Relaxed surfaces of InAsS (P21/m)

Miller indices refer to the conventional cell with roughly a = 4.1 Å, b = 3.9 Å, c = 8.5 Å, beta = 94.8°. A slab's termination, or an adsorbate's site, needn't be the most stable one. Unless it was free, the lattice is the bulk crystal's, which may come from another functional.

A (100) slab (8 As, 8 In and 8 S atoms), relaxed in r2SCAN+rVV10 with the first 12 atoms held:
24
Lattice="3.8592 0 0 0 8.4821 0 0 0 28.4568" pbc="T T F"
S 0.965 1.168 11.152
As 0.965 4.459 11.434
In 0.965 7.111 11.35
As 2.894 4.327 13.041
In 2.894 1.674 13.125
S 2.894 7.618 13.324
S 0.965 1.471 15.133
In 0.965 7.415 15.332
As 0.965 4.762 15.416
As 2.894 4.63 17.022
In 2.894 1.978 17.107
S 2.894 7.922 17.305
S 0.965 0.722 7.083
As 0.965 4.216 7.208
In 0.965 6.807 7.68
In 2.894 1.314 8.767
As 2.894 3.975 8.853
S 2.894 7.274 9.386
S 0.965 1.815 19.071
As 0.965 5.114 19.604
In 0.965 7.775 19.69
In 2.894 2.282 20.777
As 2.894 4.873 21.249
S 2.894 8.367 21.374
